Relaxed structures: I-42d AgAlS2(103) on I-42m Cu2CdSnS4(103)

1 cell of AgAlS2(103) on 1 of Cu2CdSnS4(103), with [010] along [010]; the film is strained by −0.4% and −2.6% in the plane and +1.9% along its normal. The learned potential PET-MAD placed the film on the substrate, for up to three pairs of terminations. DFT then relaxed up to 6 Å on each side of the interface, with the rest of the substrate held and the rest of the film rigid, and the same atoms of each slab alone.

The interface (14 Ag, 14 Al, 8 Cd, 16 Cu, 60 S and 8 Sn atoms), relaxed in r2SCAN+rVV10:
120
Lattice="5.559 0 0 -2.7795 9.9497 0 0 0 60.48" pbc="T T F"
S -1.518 6.797 7.892
S 4.191 2.835 8.703
Sn 3.199 4.939 8.974
S 1.479 9.309 9.41
Cu 3.093 1.235 9.765
Cd 0.037 7.326 9.803
S 1.323 5.151 10.451
Cu -0.195 3.387 10.586
S 1.262 1.57 10.949
Sn 2.769 9.493 11.419
S -1.41 7.566 11.954
Cu 2.773 5.741 12.159
S 4.175 3.93 12.48
Cd 2.768 1.87 12.956
S 1.437 9.812 13.44
Cu 0 8.036 13.709
S 1.342 6.18 13.926
Sn 0 4.226 14.467
S 1.342 2.272 15.009
Cu 0 0.416 15.225
S -1.342 8.589 15.494
Cd 2.78 6.555 15.983
S 4.217 4.521 16.473
Cu 2.78 2.745 16.742
S 4.122 0.889 16.959
Sn 0 8.885 17.5
S 1.342 6.931 18.041
Cu 0 5.074 18.258
S 1.437 3.298 18.527
Cd 0 1.264 19.016
S -1.342 9.18 19.506
Cu 2.78 7.404 19.775
S -1.437 5.548 19.991
Sn 2.78 3.594 20.533
S 4.122 1.64 21.074
Cu 0 9.733 21.291
S 1.437 7.957 21.56
Cd 0 5.923 22.049
S 1.437 3.889 22.539
Cu 0 2.113 22.807
S 1.342 0.257 23.024
Sn 2.779 8.252 23.566
S -1.437 6.298 24.107
Cu 2.78 4.442 24.324
S 4.217 2.666 24.593
Cd 2.78 0.632 25.082
S 1.437 8.548 25.572
Cu 0 6.772 25.84
S 1.342 4.915 26.057
Sn 0.001 2.958 26.593
S 1.369 1.026 27.146
Cu 2.799 9.132 27.325
S -1.367 7.325 27.613
Cd 2.786 5.253 28.111
S 4.243 3.262 28.603
Cu 2.776 1.528 28.92
S 1.346 9.606 29.05
Sn 0.069 7.608 29.539
S 1.359 5.674 30.168
Cu 0.003 3.829 30.415
S 1.473 2.098 30.726
Cd 0.025 0.13 31.062
S -1.382 7.927 31.558
Cu 2.766 6.072 31.945
S 4.049 4.207 32.065
Al 2.754 2.481 32.526
S 3.893 0.494 32.945
Al -0.02 8.508 33.318
S 1.444 6.836 33.691
Ag -0.052 4.776 33.998
S 1.559 2.853 34.408
Ag -0.043 0.959 34.855
S -1.393 8.837 35.048
Al 2.751 7.147 35.522
S 3.918 5.286 35.922
Al 2.719 3.414 36.248
S 4.112 1.735 36.792
Ag -0.048 9.59 37.053
S 1.595 7.705 37.374
Ag -0.059 5.833 37.821
S 1.34 3.742 37.995
Al -0.056 2.068 38.525
S 1.115 0.189 38.893
Al 2.724 8.258 39.252
S -1.44 6.584 39.783
Ag 2.695 4.499 39.994
S 4.366 2.631 40.384
Ag 2.704 0.76 40.782
S 1.34 8.618 40.987
Al -0.056 6.944 41.517
S 1.115 5.065 41.886
Al -0.056 3.185 42.244
S 1.34 1.511 42.775
Ag 2.695 9.375 42.986
S -1.193 7.507 43.376
Ag 2.704 5.636 43.774
S 4.119 3.545 43.979
Al 2.723 1.871 44.509
S 1.115 9.941 44.878
Al -0.056 8.061 45.236
S 1.34 6.387 45.767
Ag -0.085 4.301 45.978
S 1.586 2.433 46.368
Ag -0.076 0.563 46.766
S -1.44 8.421 46.971
Al 2.733 6.714 47.479
S 3.941 4.867 47.893
Al 2.698 3.008 48.252
S 4.145 1.352 48.745
Ag -0.002 9.189 48.933
S 1.56 7.219 49.345
S 1.309 3.385 49.983
Ag -0.313 5.489 50.034
Al -0.1 1.692 50.581
Al 3.195 7.537 50.819
S -1.704 9.655 50.79
Ag 3.231 3.877 51.593
Ag 2.878 0.71 51.969
S -1.463 6.173 52.164
S 4.677 2.083 52.588

The strained slab of I-42d AgAlS2(103) alone (14 Ag, 14 Al and 28 S atoms), relaxed in r2SCAN+rVV10:
56
Lattice="5.559 0 0 -2.7795 9.9497 0 0 0 34.56" pbc="T T F"
S 4.113 3.993 6.805
S 3.819 0.425 7.781
Al 3.18 2.582 8.038
Ag -0.387 4.745 8.856
S 1.291 6.84 8.956
Al 0.251 8.754 9.025
S 1.561 2.916 9.553
Ag -0.251 1.108 9.727
S -1.598 8.95 10.197
Al 2.696 7.097 10.677
S 3.945 5.282 11.052
Al 2.708 3.426 11.408
S 4.122 1.739 11.923
Ag -0.082 9.588 12.119
S 1.578 7.712 12.552
Ag -0.074 5.834 12.972
S 1.34 3.742 13.156
Al -0.056 2.068 13.686
S 1.115 0.189 14.055
Al 2.724 8.258 14.413
S -1.44 6.584 14.944
Ag 2.695 4.499 15.155
S 4.366 2.631 15.545
Ag 2.704 0.76 15.943
S 1.34 8.618 16.148
Al -0.056 6.944 16.678
S 1.115 5.065 17.047
Al -0.056 3.185 17.406
S 1.34 1.511 17.937
Ag 2.695 9.375 18.147
S -1.193 7.507 18.537
Ag 2.704 5.636 18.935
S 4.119 3.545 19.141
Al 2.723 1.871 19.67
S 1.115 9.941 20.039
Al -0.056 8.061 20.398
S 1.34 6.387 20.929
Ag -0.085 4.301 21.139
S 1.586 2.433 21.529
Ag -0.076 0.563 21.927
S -1.44 8.421 22.133
Al 2.733 6.714 22.641
S 3.941 4.867 23.054
Al 2.698 3.008 23.413
S 4.145 1.352 23.907
Ag -0.002 9.189 24.095
S 1.56 7.219 24.507
S 1.309 3.385 25.145
Ag -0.313 5.489 25.195
Al -0.1 1.692 25.743
Al 3.195 7.537 25.98
S -1.704 9.655 25.952
Ag 3.231 3.877 26.755
Ag 2.878 0.71 27.13
S -1.463 6.173 27.325
S 4.677 2.083 27.749

The interface (14 Ag, 14 Al, 8 Cd, 16 Cu, 60 S and 8 Sn atoms), relaxed in r2SCAN+rVV10:
120
Lattice="5.559 0 0 -2.7795 9.9497 0 0 0 60.48" pbc="T T F"
S 1.44 4.508 7.671
S 1.763 0.429 8.241
Cu -0.04 5.867 8.365
Cd 0.376 2.361 8.643
S -1.637 6.999 9.199
Cu -2.44 9.232 9.371
Sn 2.778 4.881 9.667
S 4.047 2.866 10.222
Cu 2.57 1.009 10.269
S 1.377 9.266 10.729
Cd 0.015 7.168 11.183
S 1.421 5.133 11.692
Cu -0.027 3.353 11.915
S 1.346 1.516 12.169
Sn 2.777 9.516 12.704
S -1.437 7.563 13.24
Cu 2.78 5.707 13.457
S 4.217 3.93 13.726
Cd 2.78 1.896 14.215
S 1.437 9.812 14.705
Cu 0 8.036 14.974
S 1.342 6.18 15.19
Sn 0 4.226 15.732
S 1.342 2.272 16.273
Cu 0 0.416 16.49
S -1.342 8.589 16.759
Cd 2.78 6.555 17.248
S 4.217 4.521 17.738
Cu 2.78 2.745 18.006
S 4.122 0.889 18.223
Sn 0 8.885 18.765
S 1.342 6.931 19.306
Cu 0 5.074 19.523
S 1.437 3.298 19.792
Cd 0 1.264 20.281
S -1.342 9.18 20.771
Cu 2.78 7.404 21.039
S -1.437 5.548 21.256
Sn 2.78 3.594 21.797
S 4.122 1.64 22.339
Cu 0 9.733 22.556
S 1.437 7.957 22.824
Cd 0 5.923 23.314
S 1.437 3.889 23.803
Cu 0 2.113 24.072
S 1.342 0.257 24.289
Sn 2.779 8.252 24.83
S -1.437 6.298 25.372
Cu 2.78 4.442 25.589
S 4.207 2.659 25.836
Cd 2.765 0.635 26.357
S 1.44 8.558 26.832
Cu 0.009 6.788 27.081
S 1.336 4.924 27.32
Sn -0.006 2.956 27.834
S 1.318 0.997 28.401
Cu 2.777 9.078 28.635
S -1.327 7.307 28.879
Cd 2.771 5.306 29.361
S 4.128 3.247 29.759
Cu 2.801 1.423 30.096
S 1.393 9.584 30.364
Sn -0.023 7.748 30.877
S 1.357 5.769 31.484
Ag -0.064 3.528 31.86
S 1.752 1.898 32.058
Ag 5.389 0.373 32.424
S -1.522 8.046 32.778
Al 2.766 6.232 33.245
S 3.933 4.375 33.64
Al 2.705 2.478 33.946
S 4.108 0.808 34.531
Ag -0.08 8.671 34.752
S 1.587 6.799 35.079
Ag -0.048 4.911 35.556
S 1.354 2.827 35.72
Al -0.051 1.161 36.242
S -1.669 9.223 36.625
Al 2.72 7.34 36.969
S -1.445 5.659 37.501
Ag 2.69 3.573 37.712
S 4.361 1.705 38.102
Ag -0.081 9.784 38.5
S 1.335 7.692 38.705
Al -0.061 6.019 39.235
S 1.11 4.14 39.604
Al -0.06 2.26 39.962
S 1.335 0.586 40.493
Ag 2.69 8.45 40.704
S -1.198 6.581 41.094
Ag 2.699 4.711 41.492
S 4.114 2.619 41.697
Al 2.718 0.945 42.227
S 1.111 9.016 42.596
Al -0.06 7.136 42.954
S 1.335 5.462 43.485
Ag -0.089 3.376 43.696
S 1.581 1.508 44.086
Ag 2.699 9.587 44.484
S -1.445 7.495 44.689
Al 2.718 5.822 45.219
S 3.89 3.942 45.588
Al 2.719 2.062 45.947
S 4.114 0.388 46.478
Ag -0.09 8.252 46.688
S 1.575 6.386 47.076
Ag -0.052 4.501 47.513
S 1.334 2.39 47.711
Al -0.085 0.705 48.227
S -1.622 8.807 48.592
Al 2.697 6.987 48.962
S 3.959 5.13 49.417
Ag 2.507 3.048 49.884
S 4.328 1.244 50.071
Al 0.26 5.322 50.582
S 1.287 7.245 50.669
Ag -0.349 9.396 50.775
Al 0.4 1.553 51.594
S 1.035 3.711 51.852
S 1.274 0.1 52.809

The strained slab of I-42d AgAlS2(103) alone (14 Ag, 14 Al and 28 S atoms), relaxed in r2SCAN+rVV10:
56
Lattice="5.559 0 0 -2.7795 9.9497 0 0 0 34.56" pbc="T T F"
S 1.885 2.036 6.82
S -1.441 7.905 7.244
Ag 0.087 3.433 7.407
Ag 0.423 0.243 7.798
S 3.853 4.427 8.6
Al 3.175 6.54 8.565
Al 2.672 2.446 8.822
S 4.093 0.757 9.414
Ag -0.327 8.649 9.364
S 1.559 6.873 10.047
Ag -0.004 4.887 10.471
S 1.362 2.78 10.656
Al -0.084 1.126 11.155
S -1.626 9.215 11.518
Al 2.729 7.364 11.923
S -1.445 5.659 12.434
Ag 2.69 3.573 12.645
S 4.361 1.705 13.035
Ag -0.081 9.784 13.433
S 1.335 7.692 13.638
Al -0.061 6.019 14.168
S 1.11 4.14 14.537
Al -0.06 2.26 14.895
S 1.335 0.586 15.426
Ag 2.69 8.45 15.637
S -1.198 6.581 16.027
Ag 2.699 4.711 16.425
S 4.114 2.619 16.63
Al 2.718 0.945 17.16
S 1.111 9.016 17.529
Al -0.06 7.136 17.888
S 1.335 5.462 18.419
Ag -0.089 3.376 18.629
S 1.581 1.508 19.019
Ag 2.699 9.587 19.417
S -1.445 7.495 19.622
Al 2.718 5.822 20.152
S 3.89 3.942 20.521
Al 2.719 2.062 20.88
S 4.114 0.388 21.411
Ag -0.09 8.252 21.621
S 1.575 6.386 22.009
Ag -0.052 4.501 22.447
S 1.334 2.39 22.644
Al -0.085 0.705 23.16
S -1.622 8.807 23.525
Al 2.697 6.987 23.895
S 3.959 5.13 24.35
Ag 2.507 3.048 24.817
S 4.328 1.244 25.004
Al 0.26 5.322 25.515
S 1.287 7.245 25.602
Ag -0.349 9.396 25.708
Al 0.4 1.553 26.527
S 1.035 3.711 26.785
S 1.274 0.1 27.742

The interface (14 Ag, 14 Al, 8 Cd, 16 Cu, 60 S and 8 Sn atoms), relaxed in r2SCAN+rVV10:
120
Lattice="5.559 0 0 -2.7795 9.9497 0 0 0 60.48" pbc="T T F"
S 1.44 4.508 7.919
S 1.763 0.429 8.489
Cu -0.04 5.867 8.613
Cd 0.376 2.361 8.891
S -1.637 6.999 9.447
Cu -2.44 9.232 9.619
Sn 2.778 4.881 9.915
Cu 2.57 1.009 10.517
S 4.047 2.866 10.47
S 1.377 9.266 10.978
Cd 0.015 7.168 11.432
S 1.421 5.133 11.94
Cu -0.027 3.353 12.163
S 1.346 1.516 12.418
Sn 2.777 9.516 12.952
S -1.437 7.563 13.489
Cu 2.78 5.707 13.706
S 4.217 3.93 13.974
Cd 2.78 1.896 14.464
S 1.437 9.812 14.953
Cu 0 8.036 15.222
S 1.342 6.18 15.439
Sn 0 4.226 15.98
S 1.342 2.272 16.521
Cu 0 0.416 16.738
S -1.342 8.589 17.007
Cd 2.78 6.555 17.497
S 4.217 4.521 17.986
Cu 2.78 2.745 18.255
S 4.122 0.889 18.472
Sn 0 8.885 19.013
S 1.342 6.931 19.554
Cu 0 5.074 19.771
S 1.437 3.298 20.04
Cd 0 1.264 20.529
S -1.342 9.18 21.019
Cu 2.78 7.404 21.288
S -1.437 5.548 21.504
Sn 2.78 3.594 22.046
S 4.122 1.64 22.587
Cu 0 9.733 22.804
S 1.437 7.957 23.073
Cd 0 5.923 23.562
S 1.437 3.889 24.052
Cu 0 2.113 24.32
S 1.342 0.257 24.537
Sn 2.779 8.252 25.079
S -1.437 6.298 25.62
Cu 2.78 4.442 25.837
S 4.235 2.688 26.097
Cd 2.821 0.655 26.542
S 1.443 8.557 27.1
Cu -0.001 6.78 27.334
S 1.325 4.92 27.56
Sn -0.02 2.955 28.146
S 1.355 0.989 28.551
Cu 2.77 9.134 28.9
S -1.316 7.361 29.129
Cd 2.859 5.233 29.532
S 4.22 3.253 30.124
Cu 2.782 1.505 30.313
S 1.41 9.659 30.695
Sn 0.03 7.677 31.107
S 1.34 5.667 31.599
S 1.291 1.893 31.97
Al 0.01 0.26 32.504
S -1.673 8.153 32.93
Al 2.673 6.187 33.373
S 4.168 4.594 33.65
Ag 2.695 2.538 33.899
S 4.332 0.59 34.359
Ag -0.082 8.706 34.874
S 1.32 6.619 35.089
Al -0.12 4.906 35.474
S 1.091 3.051 35.856
Al -0.102 1.19 36.223
S -1.497 9.451 36.788
Ag 2.728 7.327 37.067
S -1.222 5.43 37.379
Ag 2.638 3.577 37.777
S 4.081 1.498 37.985
Al -0.094 9.774 38.515
S 1.077 7.894 38.883
Al -0.094 6.014 39.242
S 1.302 4.34 39.773
Ag -0.123 2.255 39.984
S 1.548 0.387 40.374
Ag 2.666 8.466 40.772
S -1.478 6.374 40.977
Al 2.685 4.7 41.507
S 3.857 2.821 41.876
Al 2.686 0.941 42.234
S 1.302 9.217 42.765
Ag -0.123 7.131 42.976
S 1.548 5.263 43.366
Ag -0.114 3.392 43.764
S 1.302 1.3 43.969
Al 2.685 9.576 44.499
S -1.702 7.697 44.868
Al 2.686 5.817 45.226
S 4.081 4.143 45.757
Ag 2.657 2.057 45.968
S 4.328 0.189 46.358
Ag -0.114 8.269 46.756
S 1.302 6.177 46.961
Al -0.085 4.47 47.469
S 1.123 2.623 47.883
Al -0.12 0.764 48.242
S -1.452 9.057 48.735
Ag 2.739 6.945 48.923
S -1.257 4.975 49.335
S 4.051 1.141 49.973
Ag 2.428 3.245 50.024
Al -0.138 9.398 50.571
Al 0.377 5.293 50.809
S 1.038 7.412 50.78
Ag 0.414 1.633 51.583
Ag 2.84 8.416 51.959
S 1.278 3.929 52.154
S -0.92 9.789 52.578
